Relaxed structures from a DFT study of Zr(NMe2)4 adsorbed on TiN(111), with a full layer of O in the places of the next N, and H on one O in three

They can include metastable forms and reference structures, such as a clean host or a free molecule. Learned potentials proposed many of the starting structures, and made any amorphous part.

A slab (C8H31N67O42Ti84Zr), relaxed in vdW-DF2 with the first 84 atoms held:
233
Lattice="14.0279 0 0 -7.014 12.1485 0 0 0 34.8432" pbc="T T F"
O 4.676 0 5.124
O 1.669 0.579 5.124
O 12.692 1.157 5.124
O 9.686 1.736 5.124
O 6.68 2.314 5.124
O 3.674 2.892 5.124
O 0.668 3.471 5.124
O -2.338 4.049 5.124
O 8.684 4.628 5.124
O 5.678 5.206 5.124
O 2.672 5.785 5.124
O -0.334 6.364 5.124
O -3.34 6.942 5.124
O 7.682 7.52 5.124
O 4.676 8.099 5.124
O 1.67 8.677 5.124
O -1.336 9.256 5.124
O -4.342 9.835 5.124
O 6.68 10.413 5.124
O 3.674 10.992 5.124
O 0.668 11.57 5.124
Ti 9.352 0 6.098
Ti 6.346 0.579 6.098
Ti 3.34 1.157 6.098
Ti 0.334 1.736 6.098
Ti 11.356 2.314 6.098
Ti 8.35 2.892 6.098
Ti 5.344 3.471 6.098
Ti 2.338 4.049 6.098
Ti -0.668 4.628 6.098
Ti 10.354 5.206 6.098
Ti 7.348 5.785 6.098
Ti 4.342 6.364 6.098
Ti 1.336 6.942 6.098
Ti -1.67 7.52 6.098
Ti -4.676 8.099 6.098
Ti 6.346 8.677 6.098
Ti 3.34 9.256 6.098
Ti 0.334 9.835 6.098
Ti -2.672 10.413 6.098
Ti -5.678 10.992 6.098
Ti 5.344 11.57 6.098
N 0 0 7.348
N 11.022 0.579 7.348
N 8.016 1.157 7.348
N 5.01 1.736 7.348
N 2.005 2.314 7.348
N -1.002 2.892 7.348
N 10.02 3.471 7.348
N 7.014 4.049 7.348
N 4.008 4.628 7.348
N 1.002 5.206 7.348
N -2.004 5.785 7.348
N 9.018 6.364 7.348
N 6.013 6.942 7.348
N 3.006 7.52 7.348
N 0 8.099 7.348
N -3.006 8.677 7.348
N 8.016 9.256 7.348
N 5.01 9.835 7.348
N 2.005 10.413 7.348
N -1.002 10.992 7.348
N -4.008 11.57 7.348
Ti 4.676 0 8.597
Ti 1.669 0.579 8.597
Ti 12.692 1.157 8.597
Ti 9.686 1.736 8.597
Ti 6.68 2.314 8.597
Ti 3.674 2.892 8.597
Ti 0.668 3.471 8.597
Ti -2.338 4.049 8.597
Ti 8.684 4.628 8.597
Ti 5.678 5.206 8.597
Ti 2.672 5.785 8.597
Ti -0.334 6.364 8.597
Ti -3.34 6.942 8.597
Ti 7.682 7.52 8.597
Ti 4.676 8.099 8.597
Ti 1.67 8.677 8.597
Ti -1.336 9.256 8.597
Ti -4.342 9.835 8.597
Ti 6.68 10.413 8.597
Ti 3.674 10.992 8.597
Ti 0.668 11.57 8.597
N 3.341 1.152 9.85
N 8.353 2.888 9.849
N 5.343 3.472 9.849
N 7.354 5.785 9.85
N 4.343 6.358 9.85
N 1.334 6.944 9.85
N 6.344 8.68 9.85
N 0.335 9.829 9.849
N 5.346 11.565 9.85
N 9.351 0.002 9.85
N 6.354 0.579 9.85
N 0.332 1.738 9.851
N 11.363 2.314 9.851
N 2.344 4.05 9.851
N -0.667 4.623 9.851
N 10.354 5.209 9.851
N -1.663 7.52 9.85
N -4.674 8.093 9.85
N 3.347 9.257 9.85
N -2.674 10.414 9.85
N -5.671 10.992 9.85
Ti 11.027 0.576 11.096
Ti 8.022 1.159 11.125
Ti 5.015 1.732 11.095
Ti 2.008 2.312 11.095
Ti -0.998 2.893 11.129
Ti 10.027 3.47 11.096
Ti 7.018 4.045 11.094
Ti 4.016 4.624 11.125
Ti 1.009 5.204 11.096
Ti -2 5.786 11.101
Ti 9.018 6.361 11.124
Ti 6.017 6.94 11.093
Ti 3.01 7.517 11.093
Ti 0.005 8.098 11.128
Ti -3.001 8.671 11.097
Ti 8.021 9.254 11.094
Ti 5.014 9.834 11.128
Ti 2.007 10.412 11.095
Ti -0.996 10.991 11.094
Ti -4.003 11.568 11.127
Ti -7.009 12.146 11.095
N 1.682 0.569 12.365
N 12.697 1.165 12.366
N 9.679 1.73 12.365
N 6.692 2.304 12.363
N 3.679 2.901 12.365
N 0.662 3.466 12.365
N -2.326 4.041 12.367
N 8.69 4.635 12.364
N 5.669 5.2 12.363
N 2.681 5.778 12.364
N -0.331 6.372 12.366
N -3.34 6.937 12.368
N 7.693 7.511 12.362
N 4.682 8.106 12.363
N 1.665 8.673 12.359
N -1.326 9.246 12.362
N -4.337 9.842 12.362
N 6.673 10.407 12.365
N 3.685 10.983 12.364
N 0.674 11.575 12.364
N -2.345 12.143 12.362
Ti 6.263 0.543 13.572
Ti 3.363 1.248 13.581
Ti 0.409 1.673 13.578
Ti 11.267 2.283 13.583
Ti 8.37 2.983 13.581
Ti 5.418 3.405 13.577
Ti 2.25 4.02 13.581
Ti -0.648 4.718 13.582
Ti 10.431 5.148 13.578
Ti 7.258 5.75 13.575
Ti 4.357 6.455 13.579
Ti 1.387 6.897 13.582
Ti -1.731 7.498 13.608
Ti -4.651 8.185 13.571
Ti 6.422 8.612 13.578
Ti 3.254 9.226 13.575
Ti 0.349 9.899 13.588
Ti -2.601 10.351 13.571
Ti -5.766 10.958 13.58
Ti 5.364 11.661 13.582
Ti 2.408 12.081 13.579
O 11.026 0.574 14.607
O 5.019 1.727 14.609
O 2.011 2.312 14.606
O 10.026 3.47 14.608
O 7.018 4.046 14.606
O 1.011 5.202 14.603
O -1.998 5.784 14.617
O 6.016 6.937 14.604
O 3.012 7.516 14.602
O -3.002 8.677 14.607
O 8.025 9.25 14.606
O 2.008 10.41 14.606
O -0.999 10.983 14.603
O -7.007 12.144 14.608
O 8.02 1.153 14.719
O -0.997 2.889 14.723
O 4.013 4.625 14.721
O 9.01 6.355 14.713
O 0.012 8.107 14.732
O 5.014 9.83 14.721
O -4.002 11.569 14.718
H 8.017 1.149 15.691
H -0.995 2.883 15.693
H 4.02 4.62 15.691
H 8.985 6.343 15.683
H 5.017 9.828 15.691
H -4.008 11.565 15.689
H 0.071 8.155 15.757
H -3.553 7.21 16.751
H 2.445 8.278 16.795
H -4.494 9.591 16.771
H 1.165 6.191 16.887
H -0.945 11.381 16.856
H 1.738 9.791 17.371
H 7.33 0.27 17.54
N 0.431 8.111 17.504
H -0.462 6.177 17.555
C 1.794 8.716 17.559
C 0.526 6.633 17.661
C -0.677 11.973 17.738
H 5.616 0.653 17.816
C -3.399 7.378 17.824
C -4.139 9.704 17.804
H -3.811 10.737 17.963
H -2.6 6.698 18.142
N -3.038 8.778 18.098
H 9.719 7.087 18.371
H 2.274 8.553 18.538
H -4.999 9.525 18.466
H 0.937 6.35 18.642
Zr -1.086 9.121 18.715
N -0.652 11.146 18.951
H 7.74 0.206 20.038
C -0.276 11.911 20.145
H 6.033 0.587 20.33
N -0.95 8.248 20.6
H 1.111 8.763 20.654
H -2.93 7.574 20.881
H -0.273 11.266 21.025
C 0.367 8.232 21.258
H 0.735 7.207 21.41
C -1.967 7.546 21.393
H -1.694 6.494 21.561
H 0.33 8.722 22.241
H -2.093 8.013 22.382

A slab (C8H31N67O42Ti84Zr), relaxed in rev-vdW-DF2 with the first 84 atoms held:
233
Lattice="13.7076 0 0 -6.8538 11.8711 0 0 0 34.0476" pbc="T T F"
O 4.569 0 5.007
O 1.631 0.566 5.007
O 12.402 1.131 5.007
O 9.465 1.696 5.007
O 6.527 2.261 5.007
O 3.59 2.826 5.007
O 0.653 3.392 5.007
O -2.284 3.956 5.007
O 8.486 4.522 5.007
O 5.549 5.087 5.007
O 2.611 5.653 5.007
O -0.327 6.219 5.007
O -3.264 6.784 5.007
O 7.506 7.348 5.007
O 4.569 7.914 5.007
O 1.632 8.479 5.007
O -1.306 9.045 5.007
O -4.243 9.61 5.007
O 6.527 10.175 5.007
O 3.59 10.741 5.007
O 0.653 11.306 5.007
Ti 9.139 0 5.958
Ti 6.201 0.566 5.958
Ti 3.264 1.131 5.958
Ti 0.327 1.696 5.958
Ti 11.097 2.261 5.958
Ti 8.159 2.826 5.958
Ti 5.222 3.392 5.958
Ti 2.284 3.956 5.958
Ti -0.653 4.522 5.958
Ti 10.117 5.087 5.958
Ti 7.18 5.653 5.958
Ti 4.243 6.219 5.958
Ti 1.306 6.784 5.958
Ti -1.632 7.348 5.958
Ti -4.569 7.914 5.958
Ti 6.201 8.479 5.958
Ti 3.264 9.045 5.958
Ti 0.327 9.61 5.958
Ti -2.611 10.175 5.958
Ti -5.549 10.741 5.958
Ti 5.222 11.306 5.958
N 0 0 7.18
N 10.77 0.566 7.18
N 7.833 1.131 7.18
N 4.896 1.696 7.18
N 1.959 2.261 7.18
N -0.979 2.826 7.18
N 9.791 3.392 7.18
N 6.854 3.956 7.18
N 3.917 4.522 7.18
N 0.979 5.087 7.18
N -1.959 5.653 7.18
N 8.812 6.219 7.18
N 5.875 6.784 7.18
N 2.937 7.348 7.18
N 0 7.914 7.18
N -2.937 8.479 7.18
N 7.833 9.045 7.18
N 4.896 9.61 7.18
N 1.959 10.175 7.18
N -0.979 10.741 7.18
N -3.917 11.306 7.18
Ti 4.569 0 8.401
Ti 1.631 0.566 8.401
Ti 12.402 1.131 8.401
Ti 9.465 1.696 8.401
Ti 6.527 2.261 8.401
Ti 3.59 2.826 8.401
Ti 0.653 3.392 8.401
Ti -2.284 3.956 8.401
Ti 8.486 4.522 8.401
Ti 5.549 5.087 8.401
Ti 2.611 5.653 8.401
Ti -0.327 6.219 8.401
Ti -3.264 6.784 8.401
Ti 7.506 7.348 8.401
Ti 4.569 7.914 8.401
Ti 1.632 8.479 8.401
Ti -1.306 9.045 8.401
Ti -4.243 9.61 8.401
Ti 6.527 10.175 8.401
Ti 3.59 10.741 8.401
Ti 0.653 11.306 8.401
N 9.137 -0.001 9.62
N 6.204 0.563 9.624
N 3.269 1.122 9.629
N 0.328 1.696 9.626
N 11.103 2.26 9.622
N 8.16 2.824 9.62
N 5.223 3.393 9.627
N 2.289 3.956 9.628
N -0.651 4.519 9.623
N 10.116 5.091 9.627
N 7.189 5.655 9.626
N 4.245 6.213 9.624
N 1.303 6.786 9.627
N -1.628 7.347 9.631
N -4.567 7.913 9.628
N 6.203 8.481 9.627
N 3.271 9.044 9.626
N 0.329 9.609 9.626
N -2.609 10.174 9.629
N -5.544 10.742 9.631
N 5.225 11.301 9.628
Ti 10.772 0.559 10.836
Ti 1.975 2.25 10.846
Ti 9.793 3.394 10.832
Ti 0.983 5.091 10.843
Ti 2.941 7.344 10.847
Ti 7.836 1.129 10.851
Ti 4.902 1.69 10.855
Ti -0.98 2.824 10.872
Ti 6.868 3.961 10.851
Ti 3.919 4.518 10.867
Ti -1.953 5.652 10.853
Ti 8.822 6.22 10.873
Ti 5.879 6.783 10.85
Ti 0.002 7.92 10.857
Ti -2.931 8.483 10.857
Ti 7.84 9.042 10.855
Ti 4.908 9.611 10.867
Ti 1.97 10.173 10.854
Ti -0.978 10.741 10.858
Ti -3.913 11.294 10.86
Ti -6.849 11.866 10.853
N 4.581 0.002 12.098
N 1.64 0.565 12.093
N 12.414 1.13 12.065
N 9.471 1.693 12.055
N 6.537 2.246 12.062
N 3.597 2.835 12.082
N 0.647 3.386 12.074
N -2.272 3.959 12.065
N 8.492 4.526 12.077
N 5.541 5.086 12.075
N 2.624 5.641 12.08
N -0.327 6.209 12.091
N -3.276 6.767 12.093
N 7.52 7.338 12.087
N 4.574 7.927 12.081
N 1.621 8.467 12.075
N -1.294 9.027 12.087
N -4.236 9.628 12.093
N 6.509 10.179 12.095
N 3.6 10.738 12.082
N 0.655 11.314 12.067
Ti 11.096 2.256 13.231
Ti 8.159 2.844 13.228
Ti 5.285 3.346 13.243
Ti 6.211 0.557 13.303
Ti 3.298 1.206 13.271
Ti 0.345 1.69 13.315
Ti 2.212 3.926 13.263
Ti -0.652 4.523 13.335
Ti 10.162 5.006 13.26
Ti 7.108 5.619 13.267
Ti 4.261 6.297 13.265
Ti 1.364 6.724 13.259
Ti -1.712 7.304 13.273
Ti -4.552 8 13.275
Ti 6.266 8.426 13.266
Ti 3.189 9.016 13.258
Ti 0.34 9.679 13.257
Ti -2.537 10.129 13.273
Ti -5.631 10.725 13.27
Ti 5.204 11.4 13.276
Ti 2.295 11.85 13.254
O 13.698 0.012 14.299
O 4.927 1.703 14.306
O 1.97 2.252 14.294
O -0.979 2.813 14.28
O 6.873 3.943 14.286
O 0.982 5.082 14.292
O -1.957 5.631 14.303
O 5.881 6.775 14.297
O 2.94 7.346 14.292
O -2.927 8.474 14.301
O 7.833 9.047 14.302
O 1.97 10.172 14.265
O -0.955 10.743 14.307
O 10.686 0.625 14.385
O 7.961 1.165 14.434
O 9.781 3.302 14.424
O 3.923 4.52 14.401
O 8.814 6.212 14.393
O 0.005 7.908 14.406
O 4.892 9.607 14.408
O -3.908 11.306 14.414
H 3.916 4.527 15.374
H 8.833 6.198 15.368
H 0.008 7.903 15.379
H 4.899 9.552 15.379
H -3.909 11.296 15.387
H 6.476 2.244 15.682
H 12.098 1.938 15.757
Zr 9.272 1.868 16.167
H 10.418 4.889 16.161
H 1.287 10.851 16.212
H 4.764 11.502 16.527
H 6.244 0.163 16.641
N 11.718 1.737 16.697
N 6.759 2.214 16.668
H 13.267 0.271 16.805
H 6.787 4.321 16.838
H 5.166 3.575 17.031
C 12.202 0.388 17.064
H -1.47 3.741 17.113
C 9.909 4.853 17.131
C 6.056 1.056 17.249
H 9.103 5.631 17.16
H 2.511 10.088 17.245
C 1.727 10.874 17.216
H 4.964 1.231 17.274
C 6.246 3.464 17.253
N 9.372 3.542 17.42
N 9.134 0.309 17.537
C -1.352 2.749 17.562
H -0.272 2.545 17.667
H 10.642 5.176 17.9
H 0.947 10.58 17.949
H 12.077 0.235 18.143
H 6.414 0.88 18.273
H 6.357 3.446 18.343
H 11.895 2.746 18.56
C 8.934 3.506 18.805
C 9.599 0.305 18.912
H 8.368 2.594 19.033
H 8.287 4.374 19.044
H 3.386 11.295 19.116
H 10.177 1.206 19.155
H 9.795 3.558 19.507
H 8.748 0.245 19.624

A slab (C8H31N67O42Ti84Zr), relaxed in vdW-DF2 with the first 84 atoms held:
233
Lattice="14.0279 0 0 -7.014 12.1485 0 0 0 34.8432" pbc="T T F"
O 4.676 0 5.124
O 1.669 0.579 5.124
O 12.692 1.157 5.124
O 9.686 1.736 5.124
O 6.68 2.314 5.124
O 3.674 2.892 5.124
O 0.668 3.471 5.124
O -2.338 4.049 5.124
O 8.684 4.628 5.124
O 5.678 5.206 5.124
O 2.672 5.785 5.124
O -0.334 6.364 5.124
O -3.34 6.942 5.124
O 7.682 7.52 5.124
O 4.676 8.099 5.124
O 1.67 8.677 5.124
O -1.336 9.256 5.124
O -4.342 9.835 5.124
O 6.68 10.413 5.124
O 3.674 10.992 5.124
O 0.668 11.57 5.124
Ti 9.352 0 6.098
Ti 6.346 0.579 6.098
Ti 3.34 1.157 6.098
Ti 0.334 1.736 6.098
Ti 11.356 2.314 6.098
Ti 8.35 2.892 6.098
Ti 5.344 3.471 6.098
Ti 2.338 4.049 6.098
Ti -0.668 4.628 6.098
Ti 10.354 5.206 6.098
Ti 7.348 5.785 6.098
Ti 4.342 6.364 6.098
Ti 1.336 6.942 6.098
Ti -1.67 7.52 6.098
Ti -4.676 8.099 6.098
Ti 6.346 8.677 6.098
Ti 3.34 9.256 6.098
Ti 0.334 9.835 6.098
Ti -2.672 10.413 6.098
Ti -5.678 10.992 6.098
Ti 5.344 11.57 6.098
N 0 0 7.348
N 11.022 0.579 7.348
N 8.016 1.157 7.348
N 5.01 1.736 7.348
N 2.005 2.314 7.348
N -1.002 2.892 7.348
N 10.02 3.471 7.348
N 7.014 4.049 7.348
N 4.008 4.628 7.348
N 1.002 5.206 7.348
N -2.004 5.785 7.348
N 9.018 6.364 7.348
N 6.013 6.942 7.348
N 3.006 7.52 7.348
N 0 8.099 7.348
N -3.006 8.677 7.348
N 8.016 9.256 7.348
N 5.01 9.835 7.348
N 2.005 10.413 7.348
N -1.002 10.992 7.348
N -4.008 11.57 7.348
Ti 4.676 0 8.597
Ti 1.669 0.579 8.597
Ti 12.692 1.157 8.597
Ti 9.686 1.736 8.597
Ti 6.68 2.314 8.597
Ti 3.674 2.892 8.597
Ti 0.668 3.471 8.597
Ti -2.338 4.049 8.597
Ti 8.684 4.628 8.597
Ti 5.678 5.206 8.597
Ti 2.672 5.785 8.597
Ti -0.334 6.364 8.597
Ti -3.34 6.942 8.597
Ti 7.682 7.52 8.597
Ti 4.676 8.099 8.597
Ti 1.67 8.677 8.597
Ti -1.336 9.256 8.597
Ti -4.342 9.835 8.597
Ti 6.68 10.413 8.597
Ti 3.674 10.992 8.597
Ti 0.668 11.57 8.597
N 9.349 0 9.844
N 6.349 0.577 9.847
N 0.334 1.737 9.85
N 11.363 2.314 9.846
N 8.351 2.889 9.844
N -0.668 4.625 9.847
N 7.358 5.789 9.849
N 4.343 6.358 9.848
N 6.347 8.678 9.849
N 3.345 1.148 9.854
N 5.344 3.474 9.85
N 2.341 4.048 9.853
N 10.353 5.211 9.853
N 1.331 6.945 9.852
N -1.664 7.518 9.858
N -4.671 8.097 9.852
N 3.346 9.257 9.851
N 0.336 9.834 9.85
N -2.668 10.413 9.854
N -5.672 10.994 9.854
N 5.345 11.565 9.852
Ti 11.018 0.572 11.082
Ti 8.018 1.157 11.111
Ti 5.015 1.729 11.104
Ti 2.021 2.298 11.093
Ti -1.003 2.893 11.136
Ti 10.019 3.475 11.074
Ti 7.032 4.057 11.098
Ti 4.007 4.623 11.127
Ti 1.002 5.214 11.09
Ti -1.998 5.78 11.11
Ti 9.033 6.368 11.136
Ti 6.013 6.94 11.095
Ti 3.007 7.515 11.096
Ti 0.002 8.114 11.115
Ti -2.996 8.686 11.102
Ti 8.024 9.252 11.098
Ti 5.027 9.831 11.121
Ti 2.015 10.413 11.105
Ti -0.998 10.998 11.114
Ti -4.007 11.552 11.114
Ti -7.007 12.142 11.095
N 12.703 1.153 12.343
N 9.693 1.732 12.337
N 6.686 2.3 12.342
N 4.686 0.003 12.38
N 1.676 0.58 12.373
N 3.679 2.9 12.362
N 0.663 3.466 12.356
N -2.331 4.052 12.35
N 8.692 4.632 12.359
N 5.67 5.207 12.355
N 2.682 5.775 12.363
N -0.336 6.352 12.376
N -3.351 6.926 12.379
N 7.694 7.512 12.366
N 4.679 8.113 12.364
N 1.659 8.666 12.36
N -1.325 9.239 12.373
N -4.333 9.851 12.373
N 6.666 10.415 12.371
N 3.681 10.991 12.362
N 0.673 11.581 12.357
Ti 11.347 2.309 13.536
Ti 8.348 2.914 13.528
Ti 5.412 3.423 13.544
Ti 6.355 0.568 13.626
Ti 3.38 1.246 13.585
Ti 0.352 1.727 13.648
Ti 2.252 4.015 13.568
Ti 10.4 5.108 13.581
Ti 7.261 5.746 13.578
Ti 4.361 6.459 13.579
Ti 1.399 6.872 13.571
Ti -1.765 7.465 13.589
Ti -4.656 8.202 13.584
Ti 6.422 8.619 13.575
Ti 3.25 9.228 13.574
Ti 0.349 9.914 13.572
Ti -2.585 10.363 13.588
Ti -5.772 10.976 13.574
Ti 5.324 11.677 13.581
Ti 2.346 12.126 13.585
Ti -0.67 4.627 13.674
O 14.017 0.011 14.608
O 10.974 0.61 14.646
O 5.039 1.748 14.617
O 2.011 2.302 14.605
O -1.001 2.878 14.589
O 7.033 4.041 14.592
O 0.998 5.2 14.606
O -2.003 5.758 14.624
O 6.018 6.935 14.607
O 3.006 7.519 14.601
O -2.997 8.673 14.611
O 8.016 9.26 14.61
O 2.018 10.412 14.586
O -0.98 10.998 14.625
O 4.011 4.627 14.713
O 9.012 6.366 14.708
O 0.003 8.094 14.724
O 5.009 9.834 14.722
O -4.001 11.571 14.728
O 8.144 1.215 14.777
O 9.991 3.361 14.774
H 3.999 4.633 15.683
H 9.001 6.391 15.678
H 0.012 8.09 15.693
H 5.019 9.797 15.691
H -4.012 11.561 15.698
H 12.223 2.041 16.142
H 6.439 2.346 16.085
Zr 9.32 2.056 16.587
H 10.477 5.035 16.631
H 1.097 11.28 16.579
H 4.743 11.893 16.948
N 11.849 1.866 17.077
N 6.75 2.381 17.055
H 6.78 4.505 17.095
H 6.211 0.333 17.178
H 13.398 0.387 17.183
H 5.176 3.789 17.39
C 12.347 0.502 17.461
H -1.651 3.882 17.476
H 2.346 10.478 17.532
C 6.254 3.687 17.581
C 9.972 5.029 17.595
H 9.17 5.792 17.593
C 1.57 11.259 17.556
C 6.04 1.253 17.731
H 4.96 1.44 17.766
N 9.159 0.423 17.904
C -1.516 2.903 17.93
N 9.433 3.699 17.911
H -0.44 2.706 18.007
H 0.82 10.955 18.302
H 10.7 5.356 18.352
H 12.243 0.37 18.536
H 6.417 1.138 18.749
H 6.407 3.735 18.656
H 12.075 2.901 18.929
C 9.656 0.38 19.29
C 8.979 3.683 19.312
H 10.219 1.277 19.545
H 8.422 2.776 19.542
H 8.33 4.543 19.53
H 3.297 11.66 19.452
H 8.821 0.288 20.002
H 9.832 3.744 20.007
